Relaxed surfaces of Fe3Al4 (I4/mmm)

Miller indices refer to the conventional cell with roughly a = 3.0 Å, c = 19.7 Å. A slab's termination, or an adsorbate's site, needn't be the most stable one. Unless it was free, the lattice is the bulk crystal's, which may come from another functional.

A (110) slab (20 Al and 15 Fe atoms, net moment 17.6 μB), relaxed in r2SCAN:
35
Lattice="4.2508 0 0 -2.1254 9.8525 0 0 0 22.6415" pbc="T T F"
Al 0 2.92 6.909
Al 2.125 6.932 6.909
Fe 0 0 7.046
Al 2.125 1.325 7.045
Al 0 8.528 7.045
Fe 2.125 4.315 7.089
Fe 0 5.537 7.089
Fe 2.125 0 9.211
Al 0 1.301 9.181
Al 2.125 2.963 9.215
Fe 0 4.274 9.156
Fe 2.125 5.579 9.156
Al 0 6.89 9.215
Al 2.125 8.551 9.181
Fe 0 0 11.321
Al 2.125 1.289 11.321
Al 0 2.963 11.321
Fe 2.125 4.296 11.321
Fe 0 5.556 11.321
Al 2.125 6.889 11.321
Al 0 8.564 11.321
Fe 2.125 0 13.43
Al 2.125 2.963 13.427
Al 0 6.89 13.427
Al 0 1.301 13.46
Fe 0 4.274 13.485
Fe 2.125 5.579 13.485
Al 2.125 8.551 13.46
Fe 0 0 15.596
Al 2.125 1.325 15.596
Fe 2.125 4.315 15.552
Fe 0 5.537 15.552
Al 0 8.528 15.596
Al 0 2.92 15.733
Al 2.125 6.932 15.733

A (001) slab (8 Al and 6 Fe atoms, net moment 8.6 μB), relaxed in r2SCAN with the first 7 atoms held:
14
Lattice="3.0057 0 0 0 3.0057 0 0 0 32.1778" pbc="T T F"
Al 0 0 12.675
Fe 1.503 1.503 13.965
Al 0 0 15.255
Al 1.503 1.503 16.922
Fe 0 0 18.249
Fe 1.503 1.503 19.534
Al 0 0 20.861
Al 0 0 7.103
Fe 1.503 1.503 8.404
Fe 0 0 9.717
Al 1.503 1.503 11.021
Al 1.503 1.503 22.537
Fe 0 0 23.887
Al 1.503 1.503 25.111

A (107) slab (20 Al and 15 Fe atoms, net moment 19.8 μB), relaxed in r2SCAN:
35
Lattice="3.0057 0 0 -1.5029 14.4133 0 0 0 22.566" pbc="T T F"
Al 0 3.263 6.919
Al 0 11.513 6.956
Fe 0 7.647 7.145
Fe 1.503 9.524 7.142
Al 1.503 5.557 7.162
Al 1.503 13.775 7.302
Fe 1.503 1.38 7.379
Fe 1.503 7.308 9.088
Al 0 9.313 9.125
Fe 0 5.322 9.23
Al 0 1.026 9.314
Al 1.503 3.297 9.283
Al 1.503 11.541 9.285
Fe 0 13.498 9.296
Al 0 7.086 11.068
Fe 1.503 5.065 11.213
Al 1.503 13.23 11.231
Al 1.503 9.322 11.335
Fe 0 11.276 11.283
Fe 0 3.074 11.353
Al 1.503 1.052 11.498
Fe 1.503 2.816 13.336
Al 0 4.841 13.283
Al 1.503 7.112 13.252
Fe 0 9.054 13.27
Al 1.503 11.011 13.281
Al 0 13.238 13.441
Fe 0 0.83 13.478
Fe 0 6.758 15.187
Al 1.503 8.777 15.264
Fe 1.503 0.491 15.421
Al 0 2.582 15.404
Fe 1.503 13.028 15.424
Al 1.503 4.875 15.647
Al 0 11.038 15.61

A (1 0 11) slab (28 Al and 21 Fe atoms, net moment 28.2 μB), relaxed in r2SCAN:
49
Lattice="3.0057 0 0 -1.5029 19.2449 0 0 0 24.4475" pbc="T T F"
Al 0 1.637 6.961
Fe 1.503 3.604 7.448
Al 0 12.099 7.453
Fe 0 5.454 7.809
Fe 1.503 14.021 7.85
Al 0 15.971 7.835
Al 1.503 7.431 8.047
Al 1.503 18.24 8.426
Al 0 9.574 8.808
Fe 1.503 0.982 8.872
Fe 0 2.918 9.283
Fe 1.503 11.487 9.297
Al 1.503 4.854 9.707
Al 0 13.381 9.728
Al 1.503 15.593 10.135
Al 0 6.992 10.326
Fe 0 17.599 10.407
Fe 0 0.316 10.706
Fe 1.503 8.911 10.706
Al 1.503 2.268 11.144
Al 0 10.815 11.112
Al 0 4.4 11.879
Al 1.503 12.958 11.864
Fe 0 14.966 12.113
Fe 1.503 6.335 12.224
Fe 1.503 16.948 12.335
Al 0 8.27 12.569
Al 0 18.957 12.583
Al 0 1.855 13.336
Al 1.503 10.402 13.304
Fe 1.503 3.759 13.742
Fe 0 12.354 13.742
Fe 1.503 14.316 14.04
Al 0 5.678 14.121
Al 0 16.321 14.312
Al 1.503 7.816 14.74
Al 1.503 18.534 14.72
Fe 1.503 1.183 15.151
Fe 0 9.752 15.164
Al 0 3.096 15.639
Fe 1.503 11.688 15.576
Al 0 13.675 16.021
Al 1.503 5.239 16.4
Fe 0 7.215 16.638
Al 1.503 15.944 16.612
Fe 0 17.894 16.598
Al 0 0.571 16.995
Fe 1.503 9.065 16.999
Al 0 11.033 17.486

A (109) slab (24 Al and 18 Fe atoms, net moment 23.6 μB), relaxed in r2SCAN with the first 16 atoms held:
42
Lattice="3.0057 0 0 -1.5029 16.7338 0 0 0 24.2956" pbc="T T F"
Al 0 11.419 10.147
Al 1.503 13.616 10.609
Fe 0 15.612 10.797
Fe 0 0.849 10.95
Al 1.503 2.845 11.138
Al 0 5.041 11.601
Fe 1.503 7.016 11.759
Al 0 8.99 11.916
Al 1.503 11.186 12.379
Fe 0 13.182 12.567
Fe 1.503 15.153 12.72
Al 1.503 0.415 12.908
Al 0 2.612 13.37
Fe 1.503 4.586 13.528
Al 0 6.56 13.686
Al 1.503 8.757 14.149
Al 0 1.788 7.062
Fe 1.503 3.797 7.318
Fe 0 5.672 7.452
Al 1.503 7.66 7.472
Al 0 9.858 8.052
Fe 1.503 11.892 8.275
Al 0 13.865 8.28
Al 1.503 16.099 8.775
Fe 1.503 1.362 9.04
Fe 0 3.329 9.225
Al 1.503 5.307 9.411
Al 0 7.505 9.809
Fe 1.503 9.459 10.028
Fe 0 10.747 14.359
Fe 1.503 12.696 14.482
Al 0 14.692 14.728
Al 0 0.198 15.047
Fe 1.503 2.14 15.241
Al 0 4.115 15.497
Al 1.503 6.332 16.004
Fe 0 8.337 16.084
Fe 1.503 10.203 16.27
Al 0 12.27 16.525
Fe 0 16.486 16.959
Al 0 1.724 17.147
Al 1.503 14.535 17.103

A (105) slab (20 Al and 15 Fe atoms, net moment 21.2 μB), relaxed in r2SCAN:
35
Lattice="3.0057 0 0 -1.5029 12.391 0 0 0 25.6738" pbc="T T F"
Fe 0 11.388 7.139
Al 1.503 9.363 7.29
Al 0 7.071 7.38
Fe 1.503 5.326 8.207
Al 0 3.351 8.427
Al 1.503 1.05 8.621
Fe 1.503 11.454 9.013
Fe 0 9.5 9.368
Al 1.503 7.48 9.72
Al 0 5.237 10.206
Fe 1.503 3.278 10.427
Al 0 1.343 10.846
Al 0 11.507 11.036
Fe 1.503 9.52 11.324
Fe 0 7.586 11.813
Al 0 3.378 12.417
Al 1.503 5.64 12.362
Fe 1.503 1.454 12.837
Al 0 9.659 13.312
Al 1.503 11.922 13.257
Fe 1.503 7.714 13.861
Fe 0 5.779 14.35
Al 1.503 3.792 14.638
Al 0 1.565 14.828
Fe 0 12.022 15.246
Al 1.503 10.062 15.468
Al 0 7.819 15.953
Fe 1.503 5.8 16.305
Fe 0 3.846 16.661
Al 1.503 1.859 17.053
Al 1.503 11.948 17.247
Fe 0 9.973 17.467
Al 1.503 8.228 18.294
Al 0 5.937 18.384
Fe 1.503 3.911 18.535

A (112) slab (40 Al and 30 Fe atoms, net moment 35.3 μB), relaxed in r2SCAN:
70
Lattice="8.5015 0 0 0 10.0791 0 0 0 24.528" pbc="T T F"
Fe 8.371 0.194 7.339
Al 6.198 1.395 7.333
Al 2.146 1.32 7.416
Al 4.187 3.07 7.518
Al 8.462 2.883 7.62
Fe 2.085 4.258 8.032
Fe 6.359 4.253 7.973
Fe 8.48 5.42 8.33
Fe 4.243 5.502 8.269
Al 6.383 6.836 8.301
Al 2.112 6.814 8.395
Al 4.254 8.297 8.777
Al 0.015 8.276 8.916
Fe 6.451 9.634 9.01
Fe 2.092 9.588 9.098
Al 4.241 0.785 9.273
Al 0.038 0.842 9.609
Al 2.175 2.483 9.821
Al 6.358 2.479 9.771
Fe 4.259 3.798 10.004
Fe 0.011 3.723 10.056
Fe 2.127 5.038 10.333
Fe 6.384 5.044 10.257
Al 4.257 6.328 10.627
Al 0.01 6.276 10.686
Al 6.399 7.911 10.886
Al 2.123 7.894 10.967
Fe 4.271 9.178 11.15
Fe 0.008 9.153 11.277
Al 6.39 0.352 11.445
Al 2.133 0.329 11.499
Al 4.255 1.985 11.775
Al 0.009 2.014 11.928
Fe 2.135 3.304 12.146
Fe 6.371 3.309 12.093
Fe 0.005 4.53 12.435
Fe 4.241 4.534 12.382
Al 6.367 5.825 12.6
Al 2.121 5.854 12.753
Al 4.243 7.509 13.029
Al 8.488 7.486 13.083
Fe 6.368 8.764 13.25
Fe 2.105 8.739 13.378
Al 4.253 10.023 13.561
Al 8.479 10.006 13.642
Al 6.366 1.563 13.842
Al 2.119 1.51 13.901
Fe 4.249 2.8 14.195
Fe 8.494 2.794 14.271
Fe 2.117 4.041 14.524
Fe 6.365 4.116 14.472
Al 4.201 5.355 14.707
Al 0.018 5.359 14.757
Al 6.339 6.996 14.919
Al 2.135 7.054 15.255
Fe 4.284 8.329 15.43
Fe 8.427 8.283 15.518
Al 6.361 9.642 15.612
Al 2.122 9.62 15.751
Al 4.264 1.024 16.133
Al 8.495 1.002 16.227
Fe 6.398 2.418 16.198
Fe 2.133 2.336 16.259
Fe 4.291 3.58 16.496
Fe 0.017 3.585 16.554
Al 6.416 4.955 16.908
Al 2.189 4.769 17.01
Al 4.23 6.518 17.112
Al 0.178 6.443 17.195
Fe 6.507 7.645 17.189

A (1 0 17) slab (40 Al and 30 Fe atoms, net moment 41.2 μB), relaxed in r2SCAN with the first 31 atoms held:
70
Lattice="3.0057 0 0 -1.5029 27.3827 0 0 0 27.1845" pbc="T T F"
Al 1.503 1.079 11.285
Al 1.503 17.229 11.396
Al 0 12.422 11.463
Fe 1.503 23.777 11.669
Fe 1.503 7.752 11.881
Fe 0 19.109 12.093
Al 0 3.081 12.3
Al 0 25.657 12.367
Al 0 9.618 12.544
Al 1.503 14.425 12.477
Fe 1.503 20.973 12.751
Fe 1.503 4.947 12.963
Fe 0 16.304 13.175
Al 0 0.276 13.381
Al 0 22.853 13.448
Al 0 6.814 13.626
Al 1.503 11.62 13.559
Fe 1.503 18.169 13.832
Fe 1.503 2.143 14.044
Fe 0 13.5 14.256
Al 0 20.048 14.53
Al 1.503 24.855 14.463
Al 1.503 8.816 14.64
Al 0 4.009 14.707
Fe 1.503 15.364 14.914
Fe 0 26.721 15.126
Fe 0 10.695 15.338
Al 1.503 22.05 15.544
Al 0 17.244 15.611
Al 1.503 6.011 15.722
Al 0 1.205 15.789
Al 0 1.063 7.099
Fe 1.503 2.958 7.849
Al 1.503 25.655 8.175
Fe 0 4.762 8.455
Fe 1.503 0.119 8.886
Al 1.503 6.691 9.02
Al 0 11.411 9.085
Al 1.503 22.847 9.238
Fe 0 2.014 9.557
Fe 1.503 13.289 9.73
Fe 0 24.712 9.923
Al 0 8.709 10.098
Al 1.503 3.882 10.244
Al 0 15.183 10.231
Al 1.503 20.034 10.318
Fe 1.503 26.592 10.635
Fe 1.503 10.554 10.847
Fe 0 21.908 10.987
Al 0 5.913 11.201
Fe 1.503 12.543 16.012
Fe 0 23.959 16.228
Fe 0 7.878 16.384
Al 1.503 19.292 16.618
Al 0 14.444 16.741
Al 1.503 25.814 16.832
Al 1.503 3.213 16.894
Fe 1.503 9.734 17.062
Fe 0 21.185 17.3
Fe 0 5.128 17.495
Al 1.503 16.571 17.659
Al 0 11.604 17.857
Al 1.503 23.017 17.918
Fe 1.503 6.924 18.11
Fe 0 18.425 18.385
Al 0 8.806 18.863
Al 1.503 13.698 18.967
Al 1.503 20.256 19.004
Fe 0 15.612 19.389
Al 1.503 17.473 20.092

A (1 0 15) slab (36 Al and 27 Fe atoms, net moment 37.1 μB), relaxed in r2SCAN with the first 29 atoms held:
63
Lattice="3.0057 0 0 -1.5029 24.6021 0 0 0 27.6589" pbc="T T F"
Fe 1.503 8.077 11.583
Al 1.503 14.77 11.885
Fe 1.503 21.324 11.87
Al 0 3.429 12.206
Al 0 9.971 12.163
Fe 0 16.678 12.499
Al 0 23.232 12.484
Fe 1.503 5.323 12.786
Al 1.503 12.015 13.089
Fe 1.503 18.57 13.074
Al 0 0.675 13.41
Al 0 7.216 13.367
Fe 0 13.924 13.703
Al 0 20.478 13.688
Fe 1.503 2.569 13.99
Al 1.503 9.261 14.292
Fe 1.503 15.815 14.278
Al 0 4.462 14.57
Al 1.503 22.523 14.614
Fe 0 11.17 14.906
Al 0 17.724 14.892
Fe 0 24.416 15.194
Al 1.503 6.507 15.496
Fe 1.503 13.061 15.481
Al 0 1.708 15.774
Al 1.503 19.769 15.817
Fe 0 8.415 16.11
Al 0 14.97 16.095
Fe 0 21.662 16.398
Al 0 1.163 7.104
Fe 1.503 3.084 7.766
Fe 0 4.912 8.27
Al 1.503 23.049 8.304
Al 1.503 6.862 8.746
Fe 1.503 0.323 8.944
Fe 0 2.238 9.529
Al 1.503 20.287 9.484
Al 0 8.915 9.763
Al 1.503 4.14 10.114
Fe 0 22.18 10.088
Fe 1.503 10.832 10.44
Al 1.503 17.524 10.685
Fe 1.503 24.091 10.722
Al 0 12.729 10.838
Al 0 6.212 10.982
Al 1.503 1.382 11.311
Fe 0 19.424 11.272
Fe 1.503 10.302 16.674
Al 1.503 3.751 16.792
Al 1.503 23.562 16.937
Al 1.503 17.052 17.011
Fe 0 5.688 17.297
Al 0 12.216 17.352
Fe 0 18.966 17.61
Fe 1.503 7.48 17.865
Al 1.503 20.82 18.148
Al 1.503 14.375 18.166
Al 0 9.439 18.562
Fe 0 16.255 18.817
Al 1.503 18.111 19.354
Al 1.503 11.544 19.624
Fe 0 13.482 19.934
Al 1.503 15.37 20.56

A (1 0 13) slab (32 Al and 24 Fe atoms, net moment 32.5 μB), relaxed in r2SCAN with the first 26 atoms held:
56
Lattice="3.0057 0 0 -1.5029 21.881 0 0 0 26.8622" pbc="T T F"
Al 1.503 15.161 11.13
Fe 1.503 8.462 11.197
Al 1.503 1.763 11.263
Fe 0 17.1 11.638
Al 0 10.385 11.672
Al 0 3.855 12.075
Fe 1.503 19.021 12.108
Al 1.503 12.477 12.484
Fe 1.503 5.778 12.55
Al 0 20.96 12.616
Al 0 7.701 13.025
Fe 0 14.417 12.992
Al 0 1.172 13.428
Fe 1.503 16.337 13.462
Al 1.503 9.794 13.837
Fe 1.503 3.094 13.903
Al 0 18.276 13.97
Fe 0 11.733 14.345
Al 0 5.017 14.379
Fe 1.503 13.653 14.815
Al 1.503 20.369 14.782
Al 1.503 7.11 15.19
Fe 1.503 0.411 15.257
Al 0 15.592 15.323
Al 0 2.333 15.732
Fe 0 9.049 15.698
Al 0 1.316 7.095
Fe 1.503 3.275 7.648
Fe 0 5.126 8.062
Al 1.503 7.097 8.432
Al 1.503 20.537 8.447
Fe 1.503 0.568 8.973
Al 0 9.204 9.334
Fe 0 2.518 9.448
Al 1.503 17.853 9.785
Al 1.503 4.448 9.942
Fe 1.503 11.153 9.906
Al 0 13.067 10.194
Fe 0 19.778 10.279
Al 0 6.566 10.699
Fe 1.503 21.716 10.802
Al 1.503 17.723 16.107
Fe 1.503 10.961 16.154
Al 1.503 4.432 16.637
Fe 0 19.667 16.618
Al 0 12.903 16.729
Fe 0 6.395 17.036
Al 1.503 21.568 17.044
Al 1.503 15.097 17.422
Fe 1.503 8.219 17.504
Fe 0 17.024 17.936
Al 0 10.218 18.095
Al 1.503 18.896 18.389
Al 1.503 12.382 19.042
Fe 0 14.338 19.233
Al 1.503 16.252 19.74

A (1 0 17) slab (40 Al and 30 Fe atoms, net moment 41.3 μB), relaxed in r2SCAN with the first 37 atoms held:
70
Lattice="3.0057 0 0 -1.5029 27.3827 0 0 0 28.266" pbc="T T F"
Al 1.503 19.246 11.396
Al 0 14.439 11.463
Al 1.503 3.207 11.573
Al 1.503 25.783 11.64
Fe 1.503 9.755 11.847
Fe 0 21.112 12.059
Fe 0 5.086 12.271
Al 0 11.635 12.544
Al 1.503 16.441 12.477
Al 1.503 0.402 12.655
Al 1.503 22.979 12.722
Fe 1.503 6.951 12.928
Fe 0 18.308 13.14
Fe 0 2.282 13.352
Al 0 8.83 13.626
Al 1.503 13.637 13.559
Al 0 24.981 13.736
Al 1.503 20.174 13.803
Fe 1.503 4.146 14.01
Fe 0 15.503 14.222
Fe 1.503 26.86 14.434
Al 1.503 10.832 14.64
Al 0 6.026 14.707
Al 0 22.176 14.818
Al 1.503 17.37 14.885
Fe 1.503 1.342 15.091
Fe 0 12.699 15.303
Fe 1.503 24.056 15.515
Al 1.503 8.028 15.722
Al 0 3.222 15.789
Al 0 19.372 15.899
Al 1.503 14.565 15.966
Fe 0 25.92 16.173
Fe 0 9.894 16.385
Fe 1.503 21.251 16.597
Al 1.503 5.224 16.803
Al 0 0.417 16.87
Al 0 3.002 7.096
Fe 1.503 4.862 7.805
Al 0 0.21 8.179
Al 0 6.786 8.199
Fe 1.503 2.04 8.799
Al 1.503 24.823 9.261
Al 1.503 8.846 9.353
Al 0 3.891 9.53
Fe 0 26.652 9.883
Fe 0 10.775 10.137
Al 1.503 22.045 10.344
Al 1.503 6.015 10.439
Al 0 1.163 10.567
Fe 1.503 12.545 10.795
Fe 0 23.875 10.953
Fe 0 7.897 11.2
Al 0 16.571 16.951
Al 1.503 11.734 17.067
Fe 0 23.126 17.28
Fe 0 7.096 17.41
Fe 1.503 18.437 17.622
Al 1.503 25.001 17.939
Al 0 13.767 18.026
Al 1.503 8.998 18.169
Fe 0 20.321 18.339
Fe 1.503 15.642 18.695
Al 1.503 22.181 19.028
Al 0 10.994 19.28
Fe 0 17.529 19.362
Fe 1.503 12.92 19.836
Al 1.503 19.376 20.083
Fe 0 14.721 20.42
Al 1.503 16.611 21.163

A (211) slab (32 Al and 24 Fe atoms, net moment 29.3 μB), relaxed in r2SCAN:
56
Lattice="6.7211 0 0 2.0163 9.8754 0 0 0 24.6932" pbc="T T F"
Al 3.857 8.401 7.11
Fe 3.828 5.58 7.344
Al 3.925 2.937 7.413
Al 6.025 6.965 7.622
Fe 3.663 0.237 7.655
Fe 5.934 4.436 8.007
Al 5.971 1.464 8.163
Al 7.942 8.714 8.271
Fe 1.296 5.679 8.517
Al 1.324 3.061 8.562
Fe 1.343 0.19 8.862
Fe 3.289 4.45 9.345
Al 3.256 7.073 9.259
Al 3.328 1.572 9.684
Al 5.344 8.77 9.741
Fe 5.351 5.852 9.887
Al 5.351 3.25 10.137
Fe 5.365 0.252 10.316
Al 7.381 7.199 10.497
Fe 7.382 4.59 10.621
Al 0.668 1.634 10.878
Al 2.684 8.928 11.104
Fe 2.67 5.9 11.295
Al 2.669 3.343 11.506
Fe 2.677 0.348 11.678
Al 4.694 7.276 11.886
Fe 4.704 4.691 12.073
Al 4.705 1.71 12.263
Al 6.721 8.989 12.43
Fe 6.721 6.008 12.62
Al 6.732 3.423 12.807
Fe 6.732 0.475 13.015
Al 2.036 7.355 13.187
Fe 2.035 4.799 13.398
Al 2.021 1.771 13.589
Al 4.037 9.065 13.815
Fe 4.044 6.109 14.072
Al 4.045 3.5 14.196
Fe 4.044 0.571 14.377
Al 6.075 7.449 14.556
Fe 6.075 4.847 14.806
Al 6.082 1.929 14.952
Al 8.098 9.127 15.009
Fe 1.416 6.248 15.348
Al 1.448 3.625 15.434
Fe 1.345 0.633 15.831
Al 3.381 7.637 16.131
Fe 3.408 5.019 16.177
Al 3.484 1.984 16.422
Al 5.455 9.235 16.53
Fe 5.492 6.263 16.686
Fe 5.746 0.586 17.039
Al 5.401 3.734 17.071
Fe 7.598 5.119 17.349
Al 7.5 7.761 17.28
Al 0.847 2.298 17.583

A (215) slab (36 Al and 27 Fe atoms, net moment 36.6 μB), relaxed in r2SCAN:
63
Lattice="6.7211 0 0 -3.3605 10.4098 0 0 0 25.3687" pbc="T T F"
Al 1.852 8.672 7.144
Fe -0.227 7.156 7.153
Al 0.397 0.089 7.303
Fe 2.366 1.582 7.743
Al 4.553 3.082 7.716
Al -0.082 4.712 7.794
Fe 1.859 6.378 8.14
Fe 3.985 7.838 8.293
Al -0.726 9.349 8.398
Al 4.667 0.644 8.553
Fe 0.044 2.124 8.767
Al 2.049 3.692 9.047
Al 4.067 5.417 8.977
Fe -0.703 6.835 9.386
Fe 1.297 8.254 9.592
Al 3.323 9.747 9.833
Al 1.987 1.146 10.061
Fe 4.045 2.53 10.106
Al -0.718 4.049 10.335
Al 1.305 5.799 10.503
Fe 3.343 7.287 10.586
Fe -1.355 8.756 10.851
Al 0.691 10.206 11.071
Al 6.068 1.592 11.199
Fe 1.315 3.076 11.405
Al 3.359 4.466 11.58
Al -1.366 6.281 11.726
Fe 0.65 7.75 11.94
Fe 2.684 9.167 12.159
Al 1.331 0.214 12.429
Al 3.345 2.027 12.439
Fe 5.377 3.472 12.684
Al 0.687 4.916 12.929
Al 2.701 6.729 12.94
Fe -2.011 8.186 13.21
Fe 0.022 9.603 13.429
Al 5.398 0.662 13.643
Al 0.674 2.478 13.788
Fe 2.718 3.868 13.964
Al 4.685 5.351 14.17
Al -0.019 7.146 14.298
Fe 2.027 8.597 14.518
Fe -2.67 10.066 14.783
Al 2.728 1.144 14.865
Al 4.751 2.894 15.034
Fe -0.012 4.413 15.263
Al 2.045 5.798 15.308
Al 4.07 7.606 15.536
Fe -0.625 9.099 15.777
Fe 4.736 0.108 15.982
Al 1.984 3.251 16.321
Al -0.035 1.526 16.391
Fe 3.988 4.82 16.602
Al -0.634 6.299 16.816
Al 1.398 8.004 16.97
Fe 3.408 9.515 17.076
Fe 2.174 0.565 17.229
Al 4.115 2.231 17.575
Fe 1.666 5.361 17.626
Al -0.52 3.861 17.652
Al 3.636 6.854 18.066
Al -1.18 8.681 18.225
Fe 0.899 10.197 18.215

A (213) slab (32 Al and 24 Fe atoms, net moment 31.3 μB), relaxed in r2SCAN:
56
Lattice="6.7211 0 0 -0.6721 10.0567 0 0 0 24.5442" pbc="T T F"
Al 5.268 3.475 7.147
Al 2.658 9.337 7.411
Fe 0.568 5.063 7.521
Fe 5.29 0.853 7.662
Fe 2.565 6.523 7.926
Al 0.694 2.241 8.035
Al 4.786 7.919 7.981
Al 2.744 3.921 8.193
Al -0.006 9.685 8.499
Fe 4.714 5.431 8.647
Fe 2.653 1.009 8.961
Fe 0.014 6.777 9.042
Al 4.619 2.428 9.473
Al 1.941 8.225 9.68
Al -0.074 4.206 9.757
Al 4.044 9.923 9.897
Fe 1.987 5.615 10.032
Fe -0.016 1.352 10.287
Fe 4.034 7.088 10.387
Al 2.031 2.766 10.638
Al 6.068 8.48 10.858
Al 4.031 4.574 10.978
Al 1.987 0.237 11.256
Fe 6.041 5.965 11.413
Fe 4.025 1.551 11.647
Fe 1.335 7.312 11.861
Al 6.015 3.026 12.029
Al 3.358 8.781 12.223
Al 1.347 4.779 12.322
Al 6.083 0.477 12.515
Fe 3.37 6.248 12.683
Fe 1.352 1.953 12.897
Fe 5.384 7.595 13.131
Al 3.39 3.266 13.288
Al 0.673 8.986 13.566
Al 5.358 5.081 13.687
Al 3.346 0.737 13.906
Fe 0.67 6.472 14.157
Fe 5.393 2.152 14.257
Fe 2.717 7.945 14.513
Al 0.661 3.637 14.647
Al 4.779 9.354 14.788
Al 2.764 5.335 14.864
Al 0.758 1.076 15.071
Fe 4.691 6.783 15.502
Fe 2.723 2.494 15.583
Fe -0.01 8.129 15.897
Al 4.711 3.876 16.045
Al 1.961 9.64 16.351
Al 4.682 1.262 16.509
Al -0.082 5.641 16.563
Fe 2.14 7.037 16.618
Fe 0.087 2.65 16.883
Fe 4.137 8.497 17.023
Al 2.047 4.223 17.134
Al 0.109 0.028 17.397

A (101) slab (16 Al and 12 Fe atoms, net moment 14.3 μB), relaxed in r2SCAN:
28
Lattice="3.0057 0 0 -1.5029 9.9664 0 0 0 25.6365" pbc="T T F"
Al 1.503 1.085 7.054
Fe 1.503 4.161 7.533
Al 1.503 6.775 7.818
Fe 1.503 9.411 8.215
Al 0 2.533 8.743
Fe 0 5.135 9.114
Al 0 7.997 9.676
Al 1.503 0.591 10.006
Fe 1.503 3.576 10.457
Al 1.503 6.128 10.888
Fe 1.503 9.082 11.332
Al 0 2.017 11.75
Fe 0 4.601 12.176
Al 0 7.561 12.621
Al 1.503 0.139 13.016
Fe 1.503 3.099 13.46
Al 1.503 5.683 13.887
Fe 1.503 8.585 14.305
Al 0 1.572 14.748
Fe 0 4.124 15.179
Al 0 7.109 15.63
Al 0 9.669 15.96
Fe 1.503 2.565 16.523
Al 1.503 5.167 16.894
Fe 1.503 8.256 17.421
Al 0 0.926 17.819
Fe 0 3.539 18.103
Al 0 6.615 18.582

A (001) slab with Cl added as an adsorbate (16 Al, 1 Cl and 12 Fe atoms, net moment 16.4 μB), relaxed in RPBE with the first 16 atoms held:
29
Lattice="6.0922 0 0 0 6.0922 0 0 0 22.3798" pbc="T T F"
Al 0 0 5.812
Al 3.046 0 5.812
Al 0 3.046 5.812
Al 3.046 3.046 5.812
Fe 1.523 1.523 7.11
Fe 4.569 1.523 7.11
Fe 1.523 4.569 7.11
Fe 4.569 4.569 7.11
Fe 0 0 8.458
Fe 3.046 0 8.458
Fe 0 3.046 8.458
Fe 3.046 3.046 8.458
Al 1.523 1.523 9.757
Al 4.569 1.523 9.757
Al 1.523 4.569 9.757
Al 4.569 4.569 9.757
Al 3.046 0 11.427
Al 0 3.046 11.427
Al 3.046 3.046 11.434
Al 0 0 11.489
Fe 1.521 1.521 12.77
Fe 4.571 1.521 12.77
Fe 1.521 4.571 12.77
Fe 4.571 4.571 12.77
Al 3.046 0 14.022
Al 0 3.046 14.022
Al 3.046 3.046 14.031
Al 0 0 14.237
Cl 0 0 16.44

A (001) slab with Cl added as an adsorbate (16 Al, 1 Cl and 12 Fe atoms, net moment 16.4 μB), relaxed in RPBE with the first 16 atoms held:
29
Lattice="6.0922 0 0 0 6.0922 0 0 0 22.3798" pbc="T T F"
Al 0 0 5.812
Al 3.046 0 5.812
Al 0 3.046 5.812
Al 3.046 3.046 5.812
Fe 1.523 1.523 7.11
Fe 4.569 1.523 7.11
Fe 1.523 4.569 7.11
Fe 4.569 4.569 7.11
Fe 0 0 8.458
Fe 3.046 0 8.458
Fe 0 3.046 8.458
Fe 3.046 3.046 8.458
Al 1.523 1.523 9.757
Al 4.569 1.523 9.757
Al 1.523 4.569 9.757
Al 4.569 4.569 9.757
Al 3.046 3.075 11.432
Al 3.046 6.063 11.432
Al 0 3.066 11.466
Al 0 6.073 11.466
Fe 1.529 1.523 12.702
Fe 4.563 1.523 12.702
Fe 1.505 4.569 12.854
Fe 4.588 4.569 12.854
Al 3.046 0.03 14.02
Al 3.046 3.016 14.02
Al 0 0.081 14.144
Al 0 2.965 14.144
Cl 0 1.523 16.175

A (001) slab with H added as an adsorbate (16 Al, 12 Fe and 1 H atoms, net moment 16.4 μB), relaxed in RPBE with the first 16 atoms held:
29
Lattice="6.0922 0 0 0 6.0922 0 0 0 22.3798" pbc="T T F"
Al 0 0 5.812
Al 3.046 0 5.812
Al 0 3.046 5.812
Al 3.046 3.046 5.812
Fe 1.523 1.523 7.11
Fe 4.569 1.523 7.11
Fe 1.523 4.569 7.11
Fe 4.569 4.569 7.11
Fe 0 0 8.458
Fe 3.046 0 8.458
Fe 0 3.046 8.458
Fe 3.046 3.046 8.458
Al 1.523 1.523 9.757
Al 4.569 1.523 9.757
Al 1.523 4.569 9.757
Al 4.569 4.569 9.757
Al 3.046 0 11.425
Al 0 3.046 11.425
Al 3.046 3.046 11.431
Al 0 0 11.506
Fe 1.522 1.522 12.767
Fe 4.57 1.522 12.765
Fe 1.522 4.57 12.765
Fe 4.57 4.57 12.764
Al 3.047 3.047 14.027
Al 6.091 3.047 14.02
Al 3.047 6.091 14.02
Al 0 0 14.287
H 0 0 15.906
